Relaxed structures from a DFT study of an N vacancy near the interface of Si3N4 on the polar faces of Al0.25Ga0.75N

They can include metastable forms and reference structures, such as a clean host or a free molecule. Learned potentials proposed many of the starting structures, and made any amorphous part.

A reaction's end (Al20Ga55H22N145Si50, charge +2), relaxed in r2SCAN:
292
Lattice="11.4786 0 0 -0.4415 11.4701 0 -0.3003 -0.2072 23.7841" pbc="T T T"
H 7.278 10.315 0.021
N 10.197 1.198 0.475
N 0.043 6.63 0.538
N 9.175 4.407 0.682
N 6.992 1.979 0.784
N 3.835 2.713 0.836
N 0.751 3.521 0.84
N 6.091 5.026 0.769
N 2.126 8.898 0.846
N 10.564 9.68 0.825
N 4.308 11.078 0.776
N 1.637 0.416 0.946
N 3.102 5.804 0.947
N 8.306 7.37 0.922
N 5.245 8.041 0.916
N 7.47 10.42 1.006
Ga 8.74 2.498 1.248
Ga 10.141 7.858 1.337
Al 9.251 10.966 1.318
Ga 6.54 0.277 1.428
Ga 3.36 0.892 1.441
Al 0.406 1.677 1.359
Ga 5.691 3.187 1.403
Ga 10.953 4.87 1.404
Ga 1.794 7.049 1.379
Al 0.841 10.188 1.417
Ga 2.581 4.097 1.461
Ga 7.837 5.572 1.451
Al 4.763 6.269 1.455
Ga 6.988 8.631 1.548
Ga 3.902 9.329 1.5
N 9.228 10.937 3.238
N 0.358 1.754 3.277
N 8.791 2.516 3.259
N 10.965 4.846 3.317
N 10.103 7.842 3.299
N 0.86 10.077 3.33
N 6.529 0.205 3.376
N 3.49 0.954 3.388
N 5.662 3.321 3.361
N 2.575 4.056 3.41
N 7.826 5.547 3.375
N 4.823 6.328 3.379
N 1.734 7.112 3.378
N 3.896 9.32 3.428
N 6.949 8.613 3.458
Ga 1.683 0.444 3.921
Ga 10.098 1.241 3.944
Ga 6.998 2.014 3.93
Al 3.04 5.83 3.927
Ga 10.547 9.649 3.932
Ga 3.902 2.753 3.986
Ga 0.803 3.518 3.968
Ga 9.203 4.287 3.955
Al 6.087 5.057 3.976
Ga -0.033 6.609 3.995
Ga 8.333 7.342 3.979
Al 5.216 8.079 4.016
Al 2.135 8.856 4.001
Ga 7.457 10.434 3.972
Ga 4.344 11.144 4.033
N 1.691 0.458 5.902
N 10.097 1.226 5.904
N 6.988 1.959 5.906
N 3.893 2.751 5.934
N 0.771 3.545 5.931
N 9.253 4.302 5.914
N 6.107 5.044 5.867
N 2.993 5.847 5.859
N 8.336 7.36 5.924
N 5.191 8.131 5.902
N 2.159 8.853 5.911
N 10.535 9.65 5.892
N 7.424 10.455 5.932
N -0.034 6.56 5.955
N 4.367 11.131 5.99
Al 6.546 0.215 6.525
Ga 8.761 2.499 6.508
Ga 5.668 3.258 6.527
Ga 2.568 4.051 6.516
Al 10.983 4.806 6.528
Ga 7.873 5.559 6.498
Ga 4.771 6.32 6.51
Al 1.715 7.096 6.499
Ga 10.113 7.874 6.533
Ga 6.977 8.643 6.503
Al 3.89 9.368 6.519
Ga 9.214 10.915 6.545
Ga 3.451 0.964 6.557
Ga 0.385 1.738 6.556
Ga 0.827 10.146 6.554
N 6.534 0.219 8.436
N 10.993 4.801 8.441
N 7.826 5.559 8.449
N 1.713 7.098 8.404
N 3.917 9.332 8.417
N 3.417 1.002 8.531
N 0.418 1.701 8.539
N 8.758 2.502 8.46
N 5.629 3.284 8.494
N 2.61 4.007 8.487
N 4.822 6.316 8.478
N 10.102 7.912 8.493
N 6.947 8.625 8.463
N 9.219 10.91 8.513
N 0.834 10.191 8.551
Ga 9.198 4.308 9.017
Al 6.099 5.033 9.036
Ga -0.052 6.613 9.044
Ga 8.318 7.363 9.012
Al 5.215 8.09 9.013
Ga 4.306 11.139 9.049
Ga 10.089 1.238 9.104
Ga 6.979 2.001 9.082
Al 3.896 2.757 9.091
Ga 0.845 3.515 9.122
Ga 3.02 5.813 9.077
Ga 2.152 8.863 9.108
Ga 7.426 10.417 9.066
Al 1.716 0.457 9.171
Ga 10.552 9.68 9.206
N 6.118 5.004 10.941
N 5.201 8.089 10.908
N 3.898 2.767 11.002
N 9.196 4.314 10.956
N 2.961 5.843 11.034
N -0.044 6.661 11.007
N 8.339 7.38 10.954
N 7.428 10.422 11.036
N 4.258 11.056 11.001
N 1.692 0.457 11.12
N 10.071 1.299 11.057
N 7.038 1.986 11.065
N 0.818 3.496 11.137
N 2.178 8.812 11.092
N 10.542 9.728 11.31
Ga 10.971 4.852 11.5
Ga 7.849 5.597 11.533
Ga 4.777 6.278 11.544
Ga 6.958 8.621 11.513
Ga 6.461 0.175 11.572
Al 8.783 2.577 11.57
Ga 5.666 3.231 11.622
Al 1.682 7.078 11.647
Al 3.93 9.279 11.592
Ga 3.49 0.977 11.689
Al 0.348 1.71 11.66
Ga 10.069 7.889 11.706
Ga 9.115 11.044 11.749
Ga 2.603 4.058 11.772
Ga 0.952 10.125 11.873
H 0.212 1.513 13.239
H 3.852 1.176 13.309
N 6.065 -0.014 13.401
N 8.943 2.968 13.381
N 5.023 6.121 13.45
N 6.982 8.313 13.421
N 10.802 5.209 13.453
N 8.111 5.793 13.491
N 2.944 4.298 13.648
N 1.448 7.148 13.552
N 4.088 8.71 13.561
N 5.556 3.16 13.7
N 8.996 0.029 13.794
Si 8.404 7.432 13.809
N 1.576 9.815 13.825
H 6.527 3.379 13.945
H -0.024 4.505 13.898
Si 9.157 4.565 13.941
H 4.308 9.654 13.929
Si 5.503 7.623 14.035
Si -0.07 6.724 14.148
Si 4.553 4.661 14.197
H 0.434 2.637 14.273
Si 2.439 8.372 14.329
H 9.309 11.038 14.336
Si 5.498 1.333 14.384
Si 6.922 11.238 14.465
Si 8.798 1.75 14.565
N 0.534 3.399 14.964
N 7.206 1.419 15.1
Si 2.172 3.887 15.103
Si 0.903 10.592 15.118
H 9.087 9.061 15.333
N 1.488 0.796 15.375
N 9.211 4.326 15.602
N 8.64 8.155 15.594
N 10.666 10.589 15.553
N 3.355 2.722 15.687
N 4.621 0.441 15.759
N 10.074 1.824 15.761
N -0.368 6.802 15.849
N 5.766 7.641 15.753
N 6.583 10.22 15.769
N 4.701 4.828 15.927
Si 10.615 3.437 16.022
N 2.851 8.037 15.998
Si -0.135 0.783 16.135
Si 2.996 1.168 16.146
H 9.057 5.098 16.238
N 1.945 5.25 16.226
Si 7.019 8.671 16.295
Si 4.528 3.333 16.824
Si 9.903 7.606 16.803
Si 4.415 7.911 16.752
N 1.327 10.022 16.752
Si 5.256 10.89 16.783
H 6.413 2.063 16.907
Si 3.446 5.389 17.042
Si 0.516 5.706 17.031
Si -0.307 10.21 17.198
N 4.282 9.558 17.384
N 11.072 4.197 17.459
Si 2.546 9.153 17.466
N 5.683 2.354 17.563
H 6.805 6.037 17.668
N 2.578 1.356 17.786
N 10.349 8.924 17.819
N -0.14 0.32 17.862
N 9.376 6.444 17.896
N 4.07 6.692 17.94
N 6.856 0.128 18.025
N 3.48 3.999 18.032
N 7.128 8.772 17.989
H 2.062 0.61 18.226
N 0.593 6.739 18.424
H 8.719 2.128 18.547
Si 7.91 5.985 18.637
Si 7.38 10.376 18.74
Si 2.67 2.733 18.794
Si 10.056 3.869 18.915
Si 5.905 1.285 19.009
N 9.641 2.196 18.97
N 8.358 4.43 19.181
Si 10.558 6.497 19.224
N 2.104 8.842 19.185
Si 10.367 0.685 19.295
N 8.988 10.669 19.357
Si 10.113 9.298 19.532
Si 6.506 8.127 19.572
Si 4.281 6.271 19.674
N 4.975 -0.068 19.797
N 1.298 3.025 19.822
Si 1.601 7.263 19.799
N 10.927 4.969 19.919
N 3.826 2.296 19.96
N 5.426 4.9 20.004
N 2.562 5.855 20.108
N 7.5 6.858 20.082
N 4.896 7.924 20.106
N 6.408 2.479 20.22
N 9.89 7.757 20.154
N 6.644 9.753 20.161
Si 7.114 4.046 20.297
N 2.143 0.316 20.357
Si 1.725 10.062 20.445
Si 1.128 4.646 20.476
N -0.025 9.884 20.472
Si 3.777 0.739 20.649
Si 4.898 3.369 20.612
Si 4.781 9.739 20.656
Si 1.13 1.593 20.916
N 10.991 0.931 20.998
H -0.378 10.705 20.985
Si 8.694 7.361 21.326
N 0.7 7.359 21.401
H 0.168 8.229 21.373
N 3.142 9.874 21.526
Si 7.261 10.094 21.772
N 8.369 0.28 22.008
N 7.349 4.325 22.029
N 0.771 4.825 22.18
N 9.548 6.024 22.209
N 8.21 8.744 22.157
H 7.564 0.824 22.345
N 4.075 0.941 22.325
N 4.508 3.647 22.263
N 5.532 10.147 22.251
Si 9.804 1.254 22.389
N 1.671 2.295 22.395
N 10.109 3.033 22.375
H 5.471 6.138 22.389
Si -0.162 6.238 22.51
Si 8.958 4.399 22.694
Si 5.764 4.75 22.803
Si 4.054 10.828 22.816
Si 3.427 2.411 22.903
Si 0.371 3.346 22.903
H 1.903 8.672 23.608
H 10.217 9.451 23.584
H 7.946 7.315 23.696
H 4.974 7.891 23.679

A reaction's end (Al20Ga55H22N145Si50, charge +2), relaxed in r2SCAN:
292
Lattice="11.4786 0 0 -0.4415 11.4701 0 -0.3003 -0.2072 23.7841" pbc="T T T"
H 7.281 10.315 0.023
N 10.196 1.2 0.476
N 0.041 6.632 0.542
N 9.174 4.409 0.683
N 6.991 1.981 0.786
N 3.833 2.715 0.838
N 0.749 3.523 0.842
N 6.09 5.027 0.771
N 2.127 8.898 0.844
N 10.563 9.681 0.825
N 4.305 11.08 0.778
N 8.306 7.371 0.924
N 5.246 8.043 0.915
N 1.637 0.417 0.95
N 3.101 5.805 0.954
N 7.47 10.421 1.009
Ga 8.742 2.498 1.242
Ga 10.14 7.859 1.334
Al 9.251 10.968 1.315
Ga 6.538 0.278 1.422
Ga 3.361 0.893 1.438
Al 0.405 1.679 1.354
Ga 5.689 3.189 1.399
Ga 10.951 4.873 1.402
Ga 7.836 5.573 1.448
Ga 1.792 7.05 1.374
Al 0.84 10.188 1.414
Ga 2.579 4.096 1.458
Al 4.765 6.27 1.452
Ga 6.988 8.632 1.546
Ga 3.903 9.33 1.496
N 9.23 10.937 3.238
N 0.358 1.755 3.273
N 8.793 2.515 3.256
N 10.966 4.847 3.318
N 10.104 7.842 3.3
N 0.861 10.076 3.329
N 6.53 0.205 3.374
N 3.494 0.954 3.386
N 5.665 3.321 3.36
N 2.578 4.055 3.408
N 7.828 5.548 3.376
N 4.828 6.329 3.378
N 1.736 7.112 3.378
N 3.899 9.32 3.425
N 6.952 8.612 3.459
Ga 1.686 0.446 3.91
Ga 10.099 1.242 3.938
Ga 7 2.013 3.925
Ga 9.204 4.286 3.949
Al 3.045 5.828 3.917
Ga 10.549 9.649 3.928
Ga 3.906 2.753 3.982
Ga 0.807 3.517 3.96
Al 6.09 5.056 3.972
Ga -0.031 6.609 3.99
Ga 8.335 7.343 3.978
Al 5.218 8.078 4.012
Al 2.139 8.857 3.993
Ga 7.458 10.435 3.965
Ga 4.347 11.143 4.029
N 1.697 0.459 5.894
N 10.101 1.226 5.899
N 6.992 1.957 5.905
N 3.9 2.749 5.931
N 0.779 3.541 5.923
N 9.256 4.299 5.91
N 6.112 5.042 5.865
N 3.003 5.843 5.851
N 8.341 7.36 5.929
N 5.196 8.13 5.9
N 2.167 8.853 5.903
N 10.539 9.649 5.895
N 7.426 10.455 5.928
N -0.028 6.559 5.957
N 4.373 11.13 5.989
Al 6.55 0.215 6.524
Ga 0.39 1.735 6.548
Ga 8.764 2.496 6.504
Ga 5.673 3.256 6.524
Ga 2.575 4.048 6.509
Al 10.988 4.797 6.513
Ga 7.877 5.554 6.491
Ga 4.778 6.318 6.506
Al 1.729 7.095 6.482
Ga 10.119 7.872 6.528
Ga 6.978 8.646 6.496
Al 3.896 9.368 6.516
Ga 0.838 10.148 6.536
Ga 9.212 10.918 6.533
Ga 3.457 0.964 6.552
N 6.542 0.216 8.438
N 11.002 4.785 8.424
N 7.834 5.554 8.448
N 1.737 7.095 8.384
N 3.924 9.331 8.415
N 3.425 1.001 8.526
N 0.422 1.694 8.532
N 8.763 2.5 8.459
N 5.638 3.282 8.494
N 2.619 4.003 8.48
N 4.834 6.314 8.477
N 10.114 7.907 8.51
N 6.948 8.627 8.461
N 0.85 10.192 8.532
N 9.214 10.916 8.504
Ga 9.209 4.302 9.009
Al 6.106 5.028 9.037
Ga -0.014 6.586 8.993
Ga 8.306 7.36 8.986
Al 5.218 8.088 9.015
Ga 10.095 1.239 9.104
Ga 6.984 1.998 9.085
Al 3.905 2.753 9.091
Ga 0.858 3.504 9.115
Ga 3.034 5.805 9.073
Ga 2.16 8.859 9.101
Ga 7.427 10.415 9.078
Ga 4.312 11.139 9.051
Al 1.727 0.456 9.165
Ga 10.567 9.712 9.153
N 6.137 5.004 10.947
N 5.207 8.085 10.912
N 3.909 2.763 10.999
N 9.212 4.313 10.951
N 2.976 5.832 11.028
N 0.003 6.632 10.963
N 8.351 7.386 10.951
N 4.264 11.054 11
N 1.693 0.448 11.105
N 10.074 1.29 11.058
N 7.047 1.982 11.068
N 0.83 3.485 11.127
N 2.179 8.807 11.08
N 7.431 10.409 11.054
N 10.552 9.739 11.288
Ga 10.126 7.895 11.378
Ga 10.991 4.838 11.498
Ga 7.872 5.599 11.513
Ga 4.786 6.271 11.548
Ga 6.963 8.608 11.533
Ga 6.461 0.173 11.588
Al 8.791 2.574 11.571
Ga 5.673 3.224 11.628
Al 3.926 9.28 11.582
Ga 3.487 0.973 11.702
Al 0.357 1.701 11.657
Al 1.711 7.07 11.661
Ga 2.613 4.049 11.775
Ga 9.112 11.044 11.774
Ga 0.964 10.123 11.88
H 0.222 1.509 13.234
H 3.779 1.147 13.296
N 6.075 0.001 13.417
N 8.956 2.966 13.38
N 10.833 5.208 13.439
N 6.88 8.28 13.434
N 8.183 5.805 13.451
N 4.996 6.115 13.458
N 1.478 7.128 13.548
H 10.318 7.693 13.534
N 4.028 8.734 13.553
N 5.561 3.156 13.712
N 2.937 4.277 13.651
N 9.008 0.014 13.805
N 1.53 9.813 13.821
H 0.007 4.507 13.875
Si 9.213 4.557 13.938
H 4.262 9.671 13.929
H 6.531 3.383 13.954
Si 8.047 7.303 14.126
Si 5.378 7.641 14.053
Si 4.536 4.65 14.211
Si -0.052 6.739 14.156
H 0.438 2.637 14.291
Si 2.394 8.374 14.335
Si 5.545 1.343 14.424
H 9.307 11.003 14.369
Si 6.937 11.227 14.486
Si 8.821 1.741 14.568
N 0.535 3.399 14.979
N 7.232 1.419 15.117
Si 2.167 3.889 15.116
Si 0.88 10.61 15.117
N 1.504 0.81 15.375
N 10.653 10.638 15.53
N 9.217 4.343 15.598
N 3.362 2.733 15.698
N 8.488 7.906 15.651
N 4.634 0.457 15.765
N 10.079 1.84 15.768
N 5.691 7.673 15.751
N 6.58 10.207 15.779
N 4.7 4.837 15.937
N -0.377 6.793 15.852
Si 10.618 3.449 16.037
N 2.812 8.052 16.006
Si -0.123 0.802 16.142
Si 3.003 1.177 16.149
H 9.073 5.122 16.229
N 1.94 5.256 16.231
Si 7.018 8.645 16.304
N 1.277 10.019 16.747
Si 4.529 3.344 16.84
Si 9.821 7.589 16.751
Si 4.37 7.93 16.77
Si 5.253 10.884 16.79
H 6.421 2.076 16.929
Si 0.506 5.731 17.03
Si 3.436 5.395 17.051
Si -0.371 10.202 17.16
N 4.244 9.579 17.388
N 11.074 4.205 17.47
Si 2.504 9.173 17.467
N 5.684 2.366 17.577
H 6.809 6.041 17.673
N 2.574 1.358 17.79
N 10.283 8.917 17.779
N -0.157 0.316 17.859
N 9.389 6.43 17.91
N 6.843 0.129 18.03
N 3.475 4.005 18.043
N 4.051 6.698 17.95
N 7.096 8.773 18
H 2.03 0.619 18.208
N 0.597 6.753 18.432
H 8.715 2.14 18.56
Si 7.918 5.987 18.64
Si 7.366 10.374 18.742
Si 2.664 2.734 18.8
Si 10.055 3.879 18.922
Si 5.897 1.286 19.019
N 9.641 2.203 18.977
N 8.353 4.429 19.191
Si 10.559 6.508 19.22
N 2.099 8.849 19.188
Si 10.357 0.685 19.289
N 8.974 10.671 19.355
Si 10.097 9.294 19.501
Si 6.497 8.126 19.578
Si 4.271 6.274 19.683
N 4.969 -0.066 19.807
N 1.294 3.029 19.829
Si 1.598 7.27 19.802
N 10.928 4.979 19.926
N 3.823 2.297 19.964
N 5.418 4.903 20.011
N 2.556 5.861 20.122
N 7.495 6.859 20.087
N 4.888 7.924 20.117
N 6.402 2.48 20.231
N 9.887 7.764 20.155
N 6.634 9.754 20.168
Si 7.108 4.049 20.3
N 2.134 0.321 20.362
N -0.037 9.889 20.44
Si 1.711 10.067 20.44
Si 1.124 4.653 20.479
Si 4.893 3.371 20.616
Si 3.768 0.74 20.654
Si 4.773 9.739 20.66
Si 1.121 1.595 20.918
N 10.982 0.932 21
H -0.398 10.703 20.958
Si 8.69 7.367 21.324
N 0.695 7.37 21.408
H 0.153 8.234 21.37
N 3.131 9.879 21.529
Si 7.254 10.094 21.774
N 8.362 0.282 22.012
N 7.345 4.328 22.035
N 0.769 4.831 22.186
N 9.545 6.03 22.213
N 8.202 8.744 22.166
H 7.556 0.829 22.34
N 4.068 0.943 22.33
N 4.502 3.65 22.268
N 5.524 10.146 22.258
Si 9.8 1.256 22.383
N 1.664 2.297 22.4
N 10.104 3.036 22.378
H 5.464 6.143 22.394
Si -0.166 6.244 22.508
Si 8.955 4.404 22.693
Si 5.76 4.754 22.803
Si 4.046 10.829 22.815
Si 3.42 2.414 22.904
Si 0.366 3.351 22.903
H 1.903 8.673 23.607
H 10.213 9.451 23.584
H 7.947 7.319 23.697
H 4.977 7.893 23.678

A reaction's end (Al20Ga55H22N145Si50, charge +2), relaxed in r2SCAN:
292
Lattice="11.4786 0 0 -0.4415 11.4701 0 -0.3003 -0.2072 23.7841" pbc="T T T"
H 7.287 10.312 0.022
N 10.197 1.2 0.477
N 0.042 6.632 0.539
N 9.174 4.408 0.682
N 6.992 1.979 0.788
N 3.835 2.715 0.839
N 0.75 3.522 0.842
N 6.09 5.026 0.771
N 2.128 8.898 0.847
N 10.565 9.68 0.826
N 4.306 11.079 0.779
N 8.306 7.37 0.924
N 5.246 8.042 0.919
N 1.638 0.416 0.951
N 3.102 5.804 0.955
N 7.472 10.42 1.009
Ga 8.742 2.498 1.246
Ga 10.142 7.858 1.335
Al 9.252 10.967 1.318
Ga 6.541 0.275 1.425
Ga 3.361 0.893 1.441
Al 0.406 1.678 1.357
Ga 5.691 3.187 1.402
Ga 10.951 4.872 1.403
Ga 7.836 5.572 1.45
Ga 1.792 7.049 1.377
Al 0.842 10.187 1.417
Ga 2.58 4.096 1.461
Al 4.765 6.269 1.457
Ga 6.99 8.631 1.549
Ga 3.904 9.33 1.501
N 9.231 10.935 3.24
N 0.36 1.753 3.277
N 8.794 2.514 3.26
N 10.967 4.845 3.318
N 10.106 7.84 3.3
N 0.863 10.075 3.332
N 6.533 0.203 3.377
N 3.494 0.953 3.39
N 5.666 3.32 3.363
N 2.578 4.054 3.412
N 7.829 5.546 3.376
N 4.829 6.327 3.383
N 1.737 7.111 3.38
N 3.9 9.319 3.43
N 6.954 8.611 3.46
Ga 1.687 0.443 3.917
Ga 10.1 1.239 3.943
Ga 7.001 2.011 3.929
Al 3.045 5.828 3.923
Ga 10.55 9.647 3.931
Ga 3.907 2.752 3.986
Ga 0.806 3.516 3.965
Ga 9.205 4.285 3.955
Al 6.093 5.055 3.978
Ga -0.029 6.608 3.994
Ga 8.337 7.34 3.979
Al 5.222 8.077 4.018
Al 2.139 8.855 4
Ga 7.461 10.431 3.972
Ga 4.349 11.142 4.033
N 1.697 0.456 5.901
N 10.101 1.222 5.905
N 6.994 1.955 5.909
N 3.901 2.747 5.935
N 0.778 3.541 5.929
N 9.257 4.299 5.917
N 6.117 5.041 5.872
N 3.003 5.843 5.86
N 8.343 7.357 5.926
N 5.201 8.128 5.906
N 2.167 8.85 5.913
N 10.539 9.647 5.892
N 7.429 10.45 5.935
N -0.027 6.556 5.956
N 4.374 11.128 5.992
Al 6.553 0.211 6.527
Ga 8.766 2.495 6.509
Ga 5.675 3.255 6.529
Ga 2.575 4.046 6.511
Al 10.989 4.8 6.523
Ga 7.881 5.559 6.504
Ga 4.781 6.317 6.509
Al 1.724 7.092 6.494
Ga 10.119 7.871 6.531
Ga 6.987 8.639 6.509
Al 3.9 9.366 6.518
Ga 0.831 10.144 6.548
Ga 9.218 10.911 6.546
Ga 3.457 0.961 6.555
Ga 0.389 1.734 6.552
N 6.544 0.213 8.44
N 11.001 4.791 8.435
N 1.729 7.091 8.402
N 3.93 9.328 8.418
N 3.424 0.997 8.531
N 0.422 1.695 8.537
N 8.765 2.496 8.463
N 5.638 3.282 8.5
N 2.619 3.999 8.484
N 7.84 5.561 8.461
N 4.837 6.312 8.48
N 10.116 7.906 8.492
N 6.962 8.617 8.474
N 0.838 10.185 8.546
N 9.223 10.903 8.516
Ga 9.208 4.301 9.016
Al 6.113 5.029 9.041
Ga -0.04 6.602 9.025
Ga 8.339 7.364 9.033
Al 5.229 8.086 9.017
Ga 4.316 11.138 9.05
Ga 10.095 1.229 9.106
Ga 6.987 1.995 9.085
Al 3.905 2.75 9.092
Ga 0.853 3.506 9.115
Ga 3.037 5.801 9.063
Ga 2.162 8.865 9.088
Ga 7.433 10.411 9.081
Al 1.721 0.451 9.164
Ga 10.556 9.674 9.206
N 5.217 8.086 10.915
N 3.906 2.76 11.006
N 9.208 4.308 10.956
N 6.138 5.003 10.952
N 2.984 5.827 11.027
N -0.009 6.639 10.986
N 8.388 7.387 10.986
N 4.266 11.054 10.999
N 1.688 0.444 11.106
N 10.074 1.286 11.06
N 7.044 1.981 11.069
N 0.83 3.482 11.132
N 2.186 8.814 11.082
N 7.432 10.412 11.054
N 10.544 9.717 11.307
Ga 10.985 4.836 11.501
Ga 7.875 5.605 11.531
Ga 4.798 6.275 11.543
Ga 6.983 8.605 11.534
Ga 6.464 0.172 11.585
Al 8.79 2.569 11.57
Ga 5.674 3.226 11.624
Al 1.711 7.076 11.568
Al 3.94 9.282 11.578
Ga 3.483 0.963 11.7
Al 0.353 1.698 11.657
Ga 10.132 7.869 11.726
Ga 2.612 4.039 11.762
Ga 9.119 11.035 11.771
Ga 0.938 10.119 11.854
H 0.224 1.514 13.236
H 3.74 1.126 13.291
N 6.07 0.004 13.415
N 8.947 2.953 13.38
N 10.806 5.207 13.442
N 6.934 8.289 13.434
N 8.134 5.786 13.478
N 4.986 6.132 13.458
N 1.536 7.028 13.565
N 4.061 8.742 13.558
N 5.538 3.161 13.716
N 2.897 4.371 13.666
N 9.005 0.008 13.808
H 2.011 6.115 13.771
N 1.465 9.711 13.825
H -0.012 4.54 13.91
Si 9.178 4.547 13.938
H 4.3 9.684 13.923
H 6.507 3.402 13.954
Si 8.218 7.364 14.046
Si -0.252 6.841 14.07
Si 5.443 7.642 14.053
Si 4.536 4.672 14.217
H 0.427 2.642 14.275
Si 5.559 1.344 14.431
Si 2.447 8.388 14.354
H 9.298 10.99 14.371
Si 6.935 11.216 14.48
Si 8.822 1.731 14.567
N 0.529 3.392 14.978
N 7.231 1.413 15.118
Si 2.154 3.881 15.132
Si 0.866 10.569 15.119
N 1.515 0.774 15.351
N 10.649 10.625 15.538
N 9.204 4.327 15.599
N 8.5 7.93 15.646
N 3.353 2.73 15.677
N 4.635 0.457 15.759
N 10.084 1.83 15.763
N -0.401 6.831 15.812
N 5.703 7.668 15.755
N 6.573 10.202 15.775
N 4.689 4.84 15.939
Si 10.608 3.444 16.034
N 2.826 8.04 16.005
Si -0.117 0.793 16.131
Si 3.004 1.168 16.133
H 9.053 5.112 16.221
N 1.933 5.27 16.217
Si 7.032 8.638 16.291
Si 9.809 7.612 16.748
N 1.276 9.997 16.749
Si 4.517 3.344 16.832
Si 4.387 7.93 16.771
Si 5.257 10.883 16.787
H 6.416 2.084 16.926
Si 0.487 5.753 16.998
Si 3.425 5.4 17.054
Si -0.37 10.202 17.172
N 4.243 9.579 17.384
N 11.072 4.219 17.454
Si 2.509 9.168 17.478
N 5.673 2.368 17.569
H 6.809 6.044 17.669
N 2.567 1.36 17.772
N 10.282 8.924 17.793
N -0.147 0.321 17.856
N 9.389 6.438 17.902
N 6.839 0.132 18.026
N 3.458 4.001 18.03
N 4.047 6.702 17.95
N 7.098 8.777 17.993
H 2.032 0.616 18.196
N 0.595 6.764 18.409
H 8.71 2.15 18.583
Si 7.92 5.991 18.634
Si 7.366 10.378 18.738
Si 2.658 2.729 18.794
Si 10.058 3.889 18.911
Si 5.89 1.288 19.014
N 9.65 2.212 18.963
N 8.355 4.434 19.187
Si 10.56 6.517 19.209
N 2.1 8.849 19.192
Si 10.361 0.692 19.285
N 8.973 10.682 19.354
Si 10.094 9.301 19.509
Si 6.5 8.129 19.572
Si 4.271 6.278 19.683
N 4.968 -0.067 19.803
N 1.292 3.026 19.826
Si 1.594 7.268 19.793
N 10.934 4.989 19.914
N 3.826 2.294 19.951
N 5.415 4.904 20.005
N 2.553 5.86 20.112
N 7.496 6.861 20.083
N 4.89 7.927 20.113
N 6.402 2.484 20.222
N 9.887 7.766 20.155
N 6.636 9.757 20.165
Si 7.109 4.053 20.296
N 2.135 0.322 20.358
N -0.037 9.891 20.448
Si 1.711 10.067 20.445
Si 1.122 4.654 20.474
Si 4.892 3.372 20.611
Si 3.768 0.739 20.653
Si 4.775 9.74 20.66
Si 1.121 1.596 20.918
N 10.983 0.934 20.998
H -0.395 10.708 20.963
Si 8.69 7.366 21.322
N 0.694 7.367 21.4
H 0.154 8.232 21.365
N 3.131 9.88 21.53
Si 7.256 10.095 21.773
N 8.362 0.283 22.013
N 7.344 4.328 22.031
N 0.768 4.829 22.181
N 9.545 6.028 22.21
N 8.203 8.745 22.162
N 4.069 0.944 22.328
N 4.501 3.649 22.263
N 5.526 10.147 22.256
H 7.559 0.826 22.354
Si 9.801 1.255 22.385
N 1.666 2.297 22.398
N 10.105 3.036 22.377
H 5.468 6.141 22.395
Si -0.167 6.242 22.505
Si 8.954 4.403 22.692
Si 5.76 4.752 22.803
Si 4.048 10.83 22.816
Si 3.421 2.413 22.904
Si 0.367 3.35 22.903
H 1.905 8.674 23.61
H 10.217 9.452 23.586
H 7.947 7.318 23.697
H 4.975 7.891 23.682
